Relaxed structures from a DFT study of these cases:
- V (Im-3m)
- pseudomorphic V on W(110)

They can include metastable forms and reference structures, such as a clean host or a free molecule. Learned potentials proposed many of the starting structures, and made any amorphous part.

Whole layers (VW8, net moment 0.7 μB), relaxed in r2SCAN+rVV10 with the first 2 atoms held:
9
Lattice="2.738 0 0 1.8254 2.5814 0 0 0 37.6" pbc="T T F"
W 0 0 2
W 0.913 1.291 4.236
W 0 0 6.475
W 0.913 1.291 8.71
W 2.738 0 10.947
W 3.651 1.291 13.181
W 2.738 0 15.409
W 0.913 1.291 17.647
V 0.001 0.001 19.666

Whole layers (VW8), relaxed in PBEsol with the first 2 atoms held:
9
Lattice="2.7319 0 0 1.8212 2.5756 0 0 0 37.5154" pbc="T T F"
W 0 0 1.996
W 0.911 1.288 4.226
W 1.821 2.575 6.458
W 0.91 1.287 8.688
W 4.552 2.575 10.919
W 3.641 1.287 13.15
W 4.551 2.575 15.375
W 3.64 1.288 17.607
V 2.729 0 19.602

Whole layers (VW8), relaxed in rev-vdW-DF2 with the first 2 atoms held:
9
Lattice="2.747 0 0 1.8314 2.5899 0 0 0 37.7237" pbc="T T F"
W 0 0 2.007
W 0.916 1.295 4.249
W 2.747 0.001 6.494
W 3.662 1.296 8.736
W 2.746 0.002 10.98
W 3.661 1.297 13.222
W 2.745 0.002 15.46
W 3.661 1.297 17.706
V 2.744 0.002 19.715

Whole layers (VW8), relaxed in RPBE with the first 2 atoms held:
9
Lattice="2.7691 0 0 1.8461 2.6108 0 0 0 38.0271" pbc="T T F"
W 0 0 2.023
W 0.923 1.305 4.284
W 0 0.001 6.548
W 0.924 1.307 8.807
W 0.001 0.002 11.069
W 0.924 1.308 13.33
W 0.001 0.003 15.584
W 3.694 1.308 17.848
V 2.771 0.003 19.885

Whole layers (V2W8, net moment 1.5 μB), relaxed in r2SCAN+rVV10 with the first 2 atoms held:
10
Lattice="2.738 0 0 1.8254 2.5814 0 0 0 37.6" pbc="T T F"
W 0 0 2
W 0.913 1.291 4.236
W 0 0 6.476
W 3.65 1.291 8.71
W 0 0 10.95
W 3.651 1.291 13.184
W 0 0 15.418
W 0.913 1.292 17.638
V 0.001 0.001 19.773
V 3.651 1.293 21.666

Whole layers (V2W8), relaxed in PBEsol with the first 2 atoms held:
10
Lattice="2.7319 0 0 1.8212 2.5756 0 0 0 37.5154" pbc="T T F"
W 0 0 1.995
W 0.911 1.288 4.226
W 0.001 0 6.458
W 0.911 1.288 8.686
W 0.001 0.001 10.922
W 0.912 1.289 13.149
W 0.002 0.001 15.382
W 0.913 1.289 17.593
V 0.002 0.001 19.704
V 0.913 1.288 21.52

Whole layers (V2W8), relaxed in rev-vdW-DF2 with the first 2 atoms held:
10
Lattice="2.747 0 0 1.8314 2.5899 0 0 0 37.7237" pbc="T T F"
W 0 0 2.007
W 0.916 1.295 4.249
W 1.832 2.59 6.494
W 0.918 1.294 8.735
W 1.835 2.589 10.983
W 0.92 1.293 13.223
W 1.836 2.588 15.468
W 0.92 1.292 17.692
V 1.835 2.587 19.815
V 0.919 1.293 21.643

Whole layers (V2W8), relaxed in RPBE with the first 2 atoms held:
10
Lattice="2.7691 0 0 1.8461 2.6108 0 0 0 38.0271" pbc="T T F"
W 0 0 2.023
W 0.923 1.305 4.284
W 0.001 0.001 6.548
W 0.924 1.307 8.806
W 0.002 0.003 11.072
W 0.926 1.309 13.33
W 0.003 0.005 15.591
W 0.927 1.311 17.832
V 0.004 0.006 19.987
V 0.928 1.312 21.857

Whole layers (V3W8, net moment 1.8 μB), relaxed in r2SCAN+rVV10 with the first 2 atoms held:
11
Lattice="2.738 0 0 1.8254 2.5814 0 0 0 37.6" pbc="T T F"
W 0 0 2
W 0.913 1.291 4.236
W 2.738 0 6.475
W 3.65 1.292 8.71
W 2.738 0.001 10.948
W 3.651 1.293 13.183
W 2.738 0.002 15.414
W 3.652 1.293 17.639
V 0.003 0.003 19.735
V 0.916 1.295 21.72
V 0.006 0.004 23.599

Whole layers (V3W8), relaxed in PBEsol with the first 2 atoms held:
11
Lattice="2.7319 0 0 1.8212 2.5756 0 0 0 37.5154" pbc="T T F"
W 0 0 1.995
W 0.911 1.288 4.226
W 2.732 0.002 6.458
W 3.643 1.291 8.687
W 2.733 0.005 10.921
W 3.644 1.294 13.151
W 2.733 0.007 15.376
W 3.645 1.296 17.598
V 2.735 0.008 19.677
V 3.646 1.296 21.643
V 2.736 0.008 23.422

Whole layers (V3W8), relaxed in rev-vdW-DF2 with the first 2 atoms held:
11
Lattice="2.747 0 0 1.8314 2.5899 0 0 0 37.7237" pbc="T T F"
W 0 0 2.007
W 0.916 1.295 4.249
W 2.746 0.001 6.494
W 3.661 1.296 8.737
W 2.744 0.002 10.982
W 3.659 1.297 13.226
W 2.742 0.002 15.464
W 3.656 1.298 17.699
V 2.74 0.003 19.79
V 3.653 1.297 21.767
V 2.736 0.001 23.559

Whole layers (V3W8), relaxed in RPBE with the first 2 atoms held:
11
Lattice="2.7691 0 0 1.8461 2.6108 0 0 0 38.0271" pbc="T T F"
W 0 0 2.023
W 0.923 1.305 4.284
W 2.769 0 6.548
W 3.692 1.306 8.807
W 2.769 0.001 11.07
W 3.692 1.306 13.331
W 2.769 0.001 15.586
W 3.692 1.306 17.838
V 2.769 0 19.96
V 3.691 1.305 21.989
V 4.614 2.61 23.823

Whole layers (VW8), relaxed in r2SCAN+rVV10 with the first 2 atoms held:
9
Lattice="2.738 0 0 1.8254 2.5814 0 0 0 37.6" pbc="T T F"
W 0 0 2
W 0.913 1.291 4.236
W 2.738 0 6.475
W 3.65 1.292 8.711
W 2.736 0.001 10.947
W 3.649 1.292 13.182
W 2.735 0.002 15.4
V 3.647 1.293 17.524
W 2.734 0.002 19.533

Whole layers (VW8), relaxed in PBEsol with the first 2 atoms held:
9
Lattice="2.7319 0 0 1.8212 2.5756 0 0 0 37.5154" pbc="T T F"
W 0 0 1.996
W 0.911 1.288 4.226
W 0 0 6.458
W 3.642 1.288 8.688
W 2.731 0 10.919
W 3.642 1.288 13.15
W 2.731 0 15.364
V 3.641 1.288 17.479
W 2.73 0.001 19.475

Whole layers (VW8), relaxed in rev-vdW-DF2 with the first 2 atoms held:
9
Lattice="2.747 0 0 1.8314 2.5899 0 0 0 37.7237" pbc="T T F"
W 0 0 2.007
W 0.916 1.295 4.249
W 0 0 6.494
W 0.916 1.294 8.737
W 1.831 2.589 10.98
W 0.916 1.294 13.222
W 1.832 2.588 15.449
V 0.916 1.293 17.576
W 1.831 2.588 19.583

Whole layers (VW8), relaxed in RPBE with the first 2 atoms held:
9
Lattice="2.7691 0 0 1.8461 2.6108 0 0 0 38.0271" pbc="T T F"
W 0 0 2.023
W 0.923 1.305 4.284
W 2.768 0 6.547
W 3.691 1.305 8.807
W 4.613 2.61 11.068
W 3.689 1.305 13.329
W 2.766 0 15.571
V 3.689 1.306 17.731
W 2.765 0 19.766
